Relaxed structures: Pnma GeS(001) on P63/mmc InSe(0001)

2 cells of GeS(001) on 5 of InSe(0001), with [010] along [1-100]; the film is strained by −3.2% and −4.3% in the plane and +3.7% along its normal. The learned potential PET-MAD placed the film on the substrate, for up to three pairs of terminations. DFT then relaxed up to 6 Å on each side of the interface, with the rest of the substrate held and the rest of the film rigid, and the same atoms of each slab alone.

The interface (40 Ge, 30 In, 40 S and 30 Se atoms), relaxed in r2SCAN+rVV10:
140
Lattice="0 6.9726 0 -10.0641 -3.4863 0 0 0 61.44" pbc="T T F"
Se -10.058 -1.156 6.691
Se -6.032 -1.156 6.691
Se -8.045 2.33 6.691
Se -4.019 2.33 6.691
Se -2.006 5.816 6.691
In -8.045 -2.317 7.96
In -10.058 1.17 7.96
In -6.033 1.17 7.96
In -2.007 1.17 7.96
In -4.02 4.656 7.96
In -8.051 -2.324 10.758
In -6.038 1.162 10.758
In -2.013 1.162 10.758
In -4.026 4.648 10.758
In 0 4.648 10.758
Se -6.038 -1.162 12.025
Se -8.051 2.324 12.025
Se -4.026 2.324 12.025
Se 0 2.324 12.025
Se -2.013 5.811 12.025
Se -8.051 -2.324 15.155
Se -6.038 1.162 15.155
Se -2.013 1.162 15.155
Se -4.026 4.648 15.155
Se 0 4.648 15.155
In -6.038 -1.162 16.422
In -8.051 2.324 16.422
In -4.026 2.324 16.422
In 0 2.324 16.422
In -2.013 5.811 16.422
In -6.038 -1.162 19.213
In -8.051 2.324 19.213
In -4.026 2.324 19.213
In 0 2.324 19.213
In -2.013 5.811 19.213
Se -8.051 -2.324 20.481
Se -6.038 1.162 20.481
Se -2.013 1.162 20.481
Se -4.026 4.648 20.481
Se 0 4.648 20.481
Se -6.038 -1.162 23.61
Se -8.051 2.324 23.61
Se -4.026 2.324 23.61
Se 0 2.324 23.61
Se -2.013 5.811 23.61
In -8.051 -2.316 24.872
In -6.034 1.161 24.868
In -2.014 1.16 24.886
In -4.023 4.646 24.88
In -0.006 4.645 24.87
In -8.06 -2.285 27.655
In -6.01 1.145 27.65
In -2.025 1.139 27.687
In -4.009 4.63 27.675
In -0.049 4.619 27.651
Se -8.068 2.323 28.832
Se -6.02 -1.169 28.934
Se -4.034 2.313 28.965
Se -0.016 2.316 28.951
Se -2.016 5.796 28.973
Ge -7.886 0.481 31.625
Ge -7.885 4.137 31.635
S -10.014 -2.928 32.824
S -10.013 0.567 32.816
S -6.933 2.307 32.825
S -6.952 -1.174 33.079
Ge -4.502 -1.178 33.45
Ge -4.455 2.308 33.444
Ge -9.588 -1.179 34.428
Ge -9.553 2.304 34.415
S -4.829 0.576 35.037
S -4.832 4.04 35.035
S -1.85 2.305 35.11
S -1.827 5.79 35.112
Ge -7.229 0.568 35.714
Ge -7.231 4.043 35.715
Ge -2.163 0.556 36.725
Ge -2.164 4.053 36.726
S -6.868 -1.181 37.305
S -6.868 2.306 37.325
S -9.893 -2.92 37.443
S -9.893 0.565 37.444
Ge -4.531 -1.179 38.014
Ge -4.531 2.308 38.014
Ge -9.562 -1.175 39.051
Ge -9.562 2.312 39.051
S -4.864 0.559 39.624
S -4.864 4.045 39.624
S -1.843 2.294 39.727
S -1.843 5.781 39.727
Ge -7.207 0.553 40.296
Ge -7.207 4.039 40.296
Ge -2.173 0.553 41.337
Ge -2.173 4.039 41.337
S -6.877 -1.189 41.907
S -6.877 2.297 41.907
S -9.893 -2.922 42.012
S -9.893 0.564 42.012
Ge -4.531 -1.179 42.586
Ge -4.531 2.308 42.586
Ge -9.562 -1.175 43.623
Ge -9.562 2.312 43.623
S -4.864 0.559 44.196
S -4.864 4.045 44.196
S -1.843 2.294 44.299
S -1.843 5.781 44.299
Ge -7.207 0.553 44.868
Ge -7.207 4.039 44.868
Ge -2.173 0.553 45.909
Ge -2.173 4.039 45.909
S -6.877 -1.189 46.479
S -6.877 2.297 46.479
S -9.893 -2.922 46.584
S -9.893 0.564 46.584
Ge -4.531 -1.179 47.158
Ge -4.531 2.308 47.158
Ge -9.562 -1.175 48.196
Ge -9.562 2.312 48.196
S -4.864 0.559 48.768
S -4.864 4.045 48.768
S -1.839 2.301 48.922
S -1.839 5.788 48.922
Ge -7.194 0.56 49.493
Ge -7.194 4.046 49.493
Ge -2.2 0.56 50.527
Ge -2.2 4.046 50.527
S -6.853 -1.184 51.094
S -6.853 2.303 51.094
S -9.908 -2.925 51.251
S -9.908 0.561 51.251
Ge -4.495 -1.188 51.774
Ge -4.495 2.298 51.774
Ge -9.53 -1.183 52.84
Ge -9.53 2.304 52.84
S -4.941 0.555 53.359
S -1.902 2.296 53.428
S -4.941 4.041 53.359
S -1.902 5.782 53.428
Ge -2.905 0.552 54.714
Ge -2.905 4.038 54.714

The strained slab of Pnma GeS(001) alone (40 Ge and 40 S atoms), relaxed in r2SCAN+rVV10:
80
Lattice="0 6.9726 0 -10.0641 -3.4863 0 0 0 38.4" pbc="T T F"
Ge -7.91 0.561 7.64
Ge -7.91 4.048 7.639
S -9.994 -2.925 8.912
S -9.995 0.561 8.912
S -6.951 -1.182 8.952
S -6.951 2.305 8.952
Ge -4.49 -1.181 9.509
Ge -4.49 2.305 9.509
Ge -9.556 -1.182 10.51
Ge -9.556 2.304 10.51
S -4.849 0.562 11.094
S -4.849 4.048 11.093
S -1.833 2.301 11.195
S -1.833 5.788 11.195
Ge -7.241 0.56 11.801
Ge -7.241 4.046 11.8
Ge -2.164 0.558 12.806
Ge -2.164 4.045 12.806
S -6.872 -1.184 13.399
S -6.872 2.303 13.398
S -9.896 -2.926 13.534
S -9.896 0.56 13.534
Ge -4.536 -1.185 14.107
Ge -4.536 2.301 14.107
Ge -9.567 -1.181 15.145
Ge -9.567 2.306 15.145
S -4.868 0.553 15.717
S -4.868 4.04 15.717
S -1.848 2.288 15.82
S -1.848 5.775 15.82
Ge -7.211 0.547 16.389
Ge -7.211 4.034 16.389
Ge -2.178 0.547 17.43
Ge -2.178 4.033 17.43
S -6.882 -1.195 18
S -6.882 2.291 18
S -9.898 -2.928 18.105
S -9.898 0.558 18.105
Ge -4.536 -1.185 18.679
Ge -4.536 2.301 18.679
Ge -9.567 -1.181 19.717
Ge -9.567 2.306 19.717
S -4.868 0.553 20.289
S -4.868 4.04 20.289
S -1.848 2.288 20.392
S -1.848 5.775 20.392
Ge -7.211 0.547 20.961
Ge -7.211 4.034 20.961
Ge -2.178 0.547 22.002
Ge -2.178 4.033 22.002
S -6.882 -1.195 22.572
S -6.882 2.291 22.572
S -9.898 -2.928 22.677
S -9.898 0.558 22.677
Ge -4.536 -1.185 23.251
Ge -4.536 2.301 23.251
Ge -9.567 -1.181 24.289
Ge -9.567 2.306 24.289
S -4.868 0.553 24.861
S -4.868 4.04 24.861
S -1.844 2.295 25.015
S -1.844 5.782 25.015
Ge -7.198 0.554 25.586
Ge -7.198 4.04 25.586
Ge -2.205 0.554 26.62
Ge -2.205 4.04 26.62
S -6.858 -1.19 27.187
S -6.858 2.297 27.187
S -9.913 -2.931 27.344
S -9.913 0.555 27.344
Ge -4.5 -1.194 27.867
Ge -4.5 2.292 27.867
Ge -9.535 -1.189 28.933
Ge -9.535 2.298 28.933
S -4.945 0.549 29.452
S -1.907 2.29 29.521
S -4.945 4.035 29.452
S -1.907 5.776 29.521
Ge -2.909 0.546 30.807
Ge -2.909 4.032 30.807
